Relaxed structures from a DFT study of the reaction SiMe2(NMe2)2 → SiMe2(NMe2)* + NMe2* (dissociative adsorption) on bare monoclinic HfO2(-111)

They can include metastable forms and reference structures, such as a clean host or a free molecule. Learned potentials proposed many of the starting structures, and made any amorphous part.

A slab (C6H18Hf36N2O72Si), relaxed in r2SCAN+rVV10 with the first 36 atoms held:
135
Lattice="11.8704 0 0 -4.9449 11.0328 0 0 0 27.5" pbc="T T F"
O 7.925 3.174 6
O 2.319 6.852 6
O -3.286 10.529 6
O 10.59 0.415 6.448
O 4.985 4.093 6.448
O -0.62 7.771 6.448
O 4.385 0.5 6.553
O -1.22 4.177 6.553
O 5.045 7.855 6.553
O 8.164 0.628 6.949
Hf 9.442 2.306 6.904
O 2.559 4.306 6.949
Hf 3.837 5.984 6.904
O -3.046 7.983 6.949
Hf -1.768 9.662 6.904
O 1.771 1.988 7.136
O 8.036 5.665 7.136
O 2.431 9.343 7.136
Hf 3.791 2.556 7.16
Hf -1.815 6.234 7.16
Hf 4.451 9.911 7.16
Hf 6.25 0.095 7.445
Hf 0.579 0.316 7.425
Hf 0.645 3.773 7.445
Hf 6.844 3.994 7.425
Hf 6.91 7.45 7.445
Hf 1.239 7.671 7.425
O 5.826 2.099 7.943
O 0.221 5.776 7.943
O 6.486 9.454 7.943
O -0.571 2.208 8.154
O 5.695 5.886 8.154
O 0.089 9.564 8.154
O 8.513 3.061 8.492
O 2.908 6.738 8.492
O -2.697 10.416 8.492
O 3.735 2.881 9.131
O -1.865 6.57 9.127
O 4.389 10.238 9.136
O 6.643 0.179 9.499
O 1.032 3.855 9.496
O 7.288 7.535 9.503
O 0.226 0.265 9.726
O 6.489 3.939 9.738
O 0.89 7.616 9.734
Hf 5.496 2.018 10.03
Hf -0.119 5.698 10.029
Hf 6.133 9.389 10.051
O 4.216 0.431 10.194
O -1.39 4.109 10.195
O 4.878 7.78 10.238
Hf -0.29 2.236 10.268
Hf 5.976 5.918 10.303
Hf 0.376 9.595 10.262
Hf 8.535 3.541 10.494
Hf 2.938 7.202 10.502
Hf -2.668 10.891 10.49
O 9.639 1.681 10.562
O 4.022 5.34 10.552
O -1.561 9.023 10.57
Hf 2.769 3.747 10.734
Hf -2.84 7.433 10.729
Hf 8.393 0.08 10.764
O 1.757 1.83 11.047
O 8.03 5.521 11.036
O 2.422 9.186 11.055
O 7.222 1.919 11.285
O 1.612 5.589 11.28
O -3.977 9.28 11.26
O 4.525 2.887 11.643
O -1.092 6.554 11.638
O 5.182 10.275 11.655
O -0.269 2.712 12.28
O 5.948 6.271 12.328
O 0.393 10.08 12.268
O 8.815 3.571 12.614
O 3.216 7.229 12.639
O -2.387 10.915 12.617
O 2.42 3.665 12.821
O -3.183 7.353 12.815
O 8.039 0.012 12.854
Hf 1.408 1.774 13.328
Hf 7.608 2.009 13.339
Hf 7.657 5.456 13.333
Hf 2.002 5.663 13.324
Hf 2.061 9.123 13.291
Hf -3.617 9.352 13.308
O 0.224 0.101 13.639
Hf 4.465 3.208 13.61
Hf -1.15 6.895 13.601
O 0.867 7.459 13.611
O 6.491 3.776 13.723
O 6.306 8.781 13.664
Hf 5.126 10.559 13.704
O 5.69 1.455 13.833
O 0.095 5.147 13.849
Hf -1.199 3.476 13.859
Hf -0.536 10.817 13.856
Hf 5.046 7.153 13.968
O 3.869 5.221 14.233
O -1.749 8.944 14.223
O 9.453 1.639 14.266
O 3.258 1.675 14.33
O -2.331 5.356 14.321
O 3.872 9.043 14.3
O 0.329 2.6 14.77
O 6.677 6.342 14.781
O 0.976 9.926 14.758
H -3.988 10.152 15.771
H 7.17 8.508 15.947
H 2.37 7.737 15.973
H -0.305 1.065 16.222
H 2.894 6.041 16.219
N 5.816 10.142 16.192
C 7.157 9.535 16.32
H 2.485 10.248 16.258
N 4.439 7.457 16.435
C 3.006 7.073 16.559
H 9.884 0.974 16.715
H 5.095 5.482 16.716
C 10.845 0.471 16.789
Si 4.609 9.148 17.079
C 5.215 6.451 17.201
H 6.275 6.689 17.18
C 3.008 10.071 17.198
H 7.5 9.54 17.361
H 2.667 7.115 17.602
H 3.198 11.028 17.691
H 11.162 0.431 17.838
H 2.319 9.523 17.846
H 4.865 6.38 18.236
C 5.217 8.968 18.846
H 6.174 8.459 18.96
H 5.299 9.952 19.313
H 4.48 8.407 19.426

A slab (C6H18Hf36N2O72Si), relaxed in r2SCAN+rVV10 with the first 36 atoms held:
135
Lattice="11.8704 0 0 -4.9449 11.0328 0 0 0 27.5" pbc="T T F"
O 7.925 3.174 6
O 2.319 6.852 6
O -3.286 10.529 6
O 10.59 0.415 6.448
O 4.985 4.093 6.448
O -0.62 7.771 6.448
O 4.385 0.5 6.553
O -1.22 4.177 6.553
O 5.045 7.855 6.553
O 8.164 0.628 6.949
Hf 9.442 2.306 6.904
O 2.559 4.306 6.949
Hf 3.837 5.984 6.904
O -3.046 7.983 6.949
Hf -1.768 9.662 6.904
O 1.771 1.988 7.136
O 8.036 5.665 7.136
O 2.431 9.343 7.136
Hf 3.791 2.556 7.16
Hf -1.815 6.234 7.16
Hf 4.451 9.911 7.16
Hf 6.25 0.095 7.445
Hf 0.579 0.316 7.425
Hf 0.645 3.773 7.445
Hf 6.844 3.994 7.425
Hf 6.91 7.45 7.445
Hf 1.239 7.671 7.425
O 5.826 2.099 7.943
O 0.221 5.776 7.943
O 6.486 9.454 7.943
O -0.571 2.208 8.154
O 5.695 5.886 8.154
O 0.089 9.564 8.154
O 8.513 3.061 8.492
O 2.908 6.738 8.492
O -2.697 10.416 8.492
O 3.731 2.902 9.134
O -1.861 6.576 9.121
O 4.395 10.239 9.13
O 6.638 0.177 9.495
O 1.038 3.856 9.501
O 7.29 7.54 9.497
O 0.23 0.266 9.729
O 6.489 3.943 9.736
O 0.888 7.615 9.736
Hf 5.478 2.031 10.026
Hf -0.099 5.697 10.039
Hf 6.143 9.374 10.03
O 4.211 0.433 10.179
O -1.386 4.104 10.19
O 4.874 7.781 10.227
Hf -0.285 2.238 10.266
Hf 5.974 5.925 10.302
Hf 0.375 9.593 10.266
Hf 8.54 3.539 10.484
Hf 2.929 7.186 10.521
Hf -2.669 10.901 10.496
O 9.641 1.668 10.562
O 4.037 5.343 10.571
O -1.561 9.033 10.586
Hf 8.372 0.083 10.731
Hf -2.835 7.438 10.716
Hf 2.755 3.773 10.769
O 8.035 5.519 11.025
O 2.43 9.177 11.049
O 1.768 1.841 11.059
O 7.218 1.922 11.272
O 1.623 5.6 11.304
O -3.99 9.283 11.273
O 4.513 2.883 11.645
O -1.118 6.54 11.609
O 5.182 10.249 11.636
O -0.262 2.696 12.273
O 5.988 6.345 12.319
O 0.42 10.13 12.256
O 8.834 3.561 12.599
O -2.381 10.927 12.622
O 3.245 7.239 12.689
O 8.036 0.005 12.814
O -3.164 7.365 12.804
O 2.422 3.699 12.868
Hf 1.419 1.785 13.34
Hf 7.612 2.001 13.322
Hf 7.697 5.449 13.29
Hf 2.087 9.131 13.284
Hf -3.604 9.355 13.32
O 0.839 7.497 13.449
Hf 2.033 5.71 13.462
O 0.225 0.117 13.64
Hf 4.484 3.216 13.606
Hf -1.143 6.9 13.565
Hf 5.128 10.585 13.598
O 6.512 3.78 13.67
Hf -1.198 3.478 13.832
O 0.083 5.145 13.762
O 5.713 1.458 13.864
O 6.354 8.84 13.861
Hf -0.525 10.825 13.85
Hf 5.095 7.134 14
O 9.467 1.601 14.227
O 3.981 5.204 14.205
O -1.744 8.959 14.227
O 3.271 1.682 14.338
O -2.318 5.348 14.309
O 3.918 9.078 14.331
O 6.757 6.336 14.746
O 0.975 9.901 14.75
O 0.311 2.605 14.771
H 1.185 4.222 15.755
H -0.272 6.125 15.893
H 0.384 7.812 15.9
N 1.83 6.249 16.025
C 0.479 6.804 16.311
H 2.427 9.52 16.341
H 2.818 4.398 16.401
C 1.813 4.811 16.429
N 4.662 7.004 16.487
H 6.279 5.669 16.618
H 6.527 7.954 16.634
H 5.142 9.068 16.59
H 4.704 4.887 16.668
C 5.269 5.749 17.014
C 5.508 8.122 16.983
Si 2.98 7.173 17.074
C 2.506 8.951 17.263
H 1.41 4.688 17.44
H 0.275 6.84 17.389
H 1.537 9.011 17.765
H 3.236 9.426 17.923
H 5.291 5.757 18.108
H 5.516 8.167 18.08
C 2.875 6.451 18.802
H 3.127 5.396 18.886
H 1.867 6.589 19.201
H 3.55 7.01 19.456

A slab (C6H18Hf36N2O72Si), relaxed in r2SCAN+rVV10 with the first 36 atoms held:
135
Lattice="11.8704 0 0 -4.9449 11.0328 0 0 0 27.5" pbc="T T F"
O 7.925 3.174 6
O 2.319 6.852 6
O -3.286 10.529 6
O 10.59 0.415 6.448
O 4.985 4.093 6.448
O -0.62 7.771 6.448
O 4.385 0.5 6.553
O -1.22 4.177 6.553
O 5.045 7.855 6.553
O 8.164 0.628 6.949
Hf 9.442 2.306 6.904
O 2.559 4.306 6.949
Hf 3.837 5.984 6.904
O -3.046 7.983 6.949
Hf -1.768 9.662 6.904
O 1.771 1.988 7.136
O 8.036 5.665 7.136
O 2.431 9.343 7.136
Hf 3.791 2.556 7.16
Hf -1.815 6.234 7.16
Hf 4.451 9.911 7.16
Hf 6.25 0.095 7.445
Hf 0.579 0.316 7.425
Hf 0.645 3.773 7.445
Hf 6.844 3.994 7.425
Hf 6.91 7.45 7.445
Hf 1.239 7.671 7.425
O 5.826 2.099 7.943
O 0.221 5.776 7.943
O 6.486 9.454 7.943
O -0.571 2.208 8.154
O 5.695 5.886 8.154
O 0.089 9.564 8.154
O 8.513 3.061 8.492
O 2.908 6.738 8.492
O -2.697 10.416 8.492
O 3.735 2.908 9.131
O -1.865 6.576 9.13
O 4.402 10.246 9.126
O 6.634 0.177 9.493
O 1.038 3.86 9.5
O 7.298 7.538 9.5
O 0.228 0.264 9.731
O 6.491 3.951 9.738
O 0.885 7.617 9.732
Hf -0.116 5.697 10.029
Hf 6.152 9.378 10.029
Hf 5.469 2.042 10.052
O 4.208 0.429 10.174
O -1.39 4.109 10.182
O 4.873 7.789 10.198
Hf -0.278 2.246 10.271
Hf 5.974 5.929 10.308
Hf 0.375 9.6 10.261
Hf 8.541 3.532 10.483
Hf 2.934 7.218 10.493
Hf -2.668 10.898 10.497
O 9.653 1.671 10.575
O 4.039 5.361 10.605
O -1.563 9.026 10.583
Hf 8.372 0.082 10.72
Hf -2.832 7.44 10.734
Hf 2.79 3.743 10.771
O 1.76 1.836 11.048
O 8.041 5.515 11.032
O 2.418 9.195 11.033
O 7.238 1.915 11.245
O 1.616 5.603 11.279
O -3.989 9.273 11.277
O -1.097 6.549 11.647
O 5.182 10.239 11.637
O 4.49 2.861 11.66
O -0.247 2.744 12.278
O 6.039 6.434 12.318
O 0.407 10.119 12.263
O 8.861 3.584 12.61
O 3.217 7.28 12.636
O -2.385 10.92 12.613
O 8.028 0.023 12.799
O -3.184 7.352 12.831
O 2.42 3.686 12.861
Hf 7.696 5.416 13.241
Hf 1.435 1.788 13.337
Hf 7.603 2.004 13.292
O 6.474 3.791 13.301
Hf 1.974 5.693 13.314
Hf 2.049 9.165 13.313
Hf -3.608 9.356 13.324
O 0.221 0.109 13.618
Hf -1.158 6.909 13.614
O 0.855 7.491 13.589
Hf 5.132 10.606 13.593
Hf 4.499 3.287 13.726
O 5.717 1.491 13.855
Hf -1.173 3.47 13.87
O 0.083 5.17 13.886
Hf 4.976 7.203 13.916
O 6.369 8.799 13.895
Hf -0.532 10.86 13.85
O 9.485 1.599 14.202
O 3.82 5.318 14.192
O -1.748 8.959 14.222
O 3.276 1.666 14.31
O -2.359 5.359 14.315
O 3.909 9.104 14.274
O 0.34 2.591 14.773
O 6.515 6.001 14.82
O 0.978 9.968 14.763
H 7.532 3.387 15.687
H 6.522 1.942 16.034
N 5.462 3.784 15.966
N 4.828 7.112 16.198
H 2.869 7.902 16.248
C 6.679 3.001 16.262
H 4.228 2.133 16.429
H 8.47 5.532 16.437
H 2.968 6.127 16.419
H 6.474 8.432 16.406
Si 5.928 5.58 16.516
H 3.431 3.7 16.588
H 4.878 9.186 16.582
C 3.437 7.074 16.687
C 4.369 3.164 16.755
C 5.472 8.296 16.808
C 7.702 5.807 17.159
H 6.969 3.074 17.317
H 7.845 6.873 17.367
H 4.571 3.154 17.826
H 3.391 7.181 17.773
H 5.532 8.194 17.896
H 7.882 5.287 18.101
C 5.223 5.382 18.322
H 4.154 5.224 18.469
H 5.742 4.571 18.842
H 5.491 6.291 18.87

A slab (C6H18Hf36N2O72Si), relaxed in r2SCAN+rVV10 with the first 36 atoms held:
135
Lattice="11.8704 0 0 -4.9449 11.0328 0 0 0 27.5" pbc="T T F"
O 7.924 3.174 6
O 2.319 6.852 6
O -3.286 10.529 6
O 10.59 0.416 6.448
O 4.985 4.093 6.448
O -0.62 7.771 6.448
O 4.385 0.5 6.553
O -1.22 4.177 6.553
O 5.045 7.855 6.553
O 8.164 0.628 6.949
Hf 9.442 2.306 6.904
O 2.559 4.306 6.949
Hf 3.837 5.984 6.904
O -3.046 7.983 6.949
Hf -1.768 9.662 6.904
O 1.771 1.988 7.136
O 8.036 5.665 7.136
O 2.431 9.343 7.136
Hf 3.79 2.556 7.16
Hf -1.815 6.234 7.16
Hf 4.451 9.911 7.16
Hf 6.25 0.095 7.445
Hf 0.579 0.316 7.425
Hf 0.645 3.773 7.445
Hf 6.844 3.994 7.425
Hf 6.91 7.45 7.445
Hf 1.239 7.671 7.425
O 5.826 2.098 7.943
O 0.221 5.776 7.943
O 6.486 9.454 7.943
O -0.571 2.208 8.154
O 5.695 5.886 8.154
O 0.09 9.564 8.154
O 8.513 3.06 8.492
O 2.908 6.738 8.492
O -2.697 10.416 8.492
O 3.737 2.884 9.13
O -1.865 6.577 9.127
O 4.393 10.245 9.138
O 6.644 0.177 9.501
O 1.033 3.853 9.493
O 7.29 7.544 9.502
O 0.228 0.263 9.73
O 6.488 3.939 9.739
O 0.89 7.62 9.736
Hf 5.494 2.018 10.029
Hf -0.119 5.7 10.029
Hf 6.132 9.389 10.056
O 4.213 0.431 10.192
O -1.389 4.11 10.192
O 4.871 7.783 10.214
Hf -0.286 2.236 10.267
Hf 5.975 5.923 10.293
Hf 0.376 9.599 10.263
Hf 8.537 3.541 10.487
Hf 2.937 7.202 10.502
Hf -2.671 10.892 10.499
O 9.643 1.679 10.569
O 4.029 5.338 10.56
O -1.565 9.029 10.573
Hf 2.767 3.746 10.735
Hf -2.841 7.44 10.731
Hf 8.401 0.075 10.772
O 1.76 1.832 11.048
O 8.034 5.525 11.019
O 2.42 9.188 11.061
O 7.225 1.917 11.279
O 1.609 5.582 11.275
O -3.99 9.279 11.285
O 4.518 2.875 11.644
O -1.092 6.56 11.638
O 5.189 10.255 11.674
O -0.26 2.712 12.276
O 5.976 6.341 12.305
O 0.388 10.087 12.272
O 8.815 3.587 12.6
O 3.216 7.208 12.62
O -2.393 10.922 12.627
O 2.429 3.67 12.827
O -3.178 7.36 12.821
O 8.041 0.022 12.866
Hf 1.404 1.777 13.343
Hf 7.601 2.02 13.322
Hf 7.676 5.453 13.299
Hf 2.005 5.666 13.324
Hf 2.06 9.121 13.287
Hf -3.614 9.356 13.334
Hf 4.46 3.212 13.61
Hf -1.145 6.902 13.603
O 0.873 7.465 13.623
O 0.227 0.105 13.693
O 6.477 3.784 13.654
Hf 5.111 10.579 13.74
Hf -1.197 3.491 13.844
O 0.093 5.16 13.837
O 5.693 1.468 13.853
O 6.34 8.811 13.859
Hf -0.527 10.82 13.869
Hf 5.058 7.142 13.963
O 9.461 1.677 14.239
O -1.741 8.955 14.231
O 3.883 9.01 14.233
O 3.26 1.676 14.337
O 3.857 5.241 14.26
O -2.33 5.363 14.316
O 0.327 2.627 14.768
O 6.672 6.266 14.755
O 0.999 9.94 14.766
H 7.562 7.744 16.028
H 2.743 8.35 16.157
H 3.016 10.323 16.161
N 5.152 10.494 16.238
H 8.595 0.926 16.349
H 10.761 1.457 16.312
H 2.782 6.586 16.346
H -3.919 9.461 16.296
H 0.184 0.299 16.444
N 4.681 7.484 16.41
C 3.784 10.919 16.649
H 4.757 5.4 16.678
C 3.224 7.531 16.68
C 7.435 8.591 16.707
C 11.033 0.502 16.752
H 6.273 6.211 17.035
Si 5.621 8.915 16.982
C 5.195 6.288 17.137
H 7.929 8.356 17.653
H 3.657 10.864 17.736
H 10.986 0.584 17.844
H 3.018 7.619 17.753
H 4.905 6.322 18.192
C 5.302 9.047 18.826
H 4.246 9.092 19.097
H 5.788 9.929 19.246
H 5.735 8.18 19.329
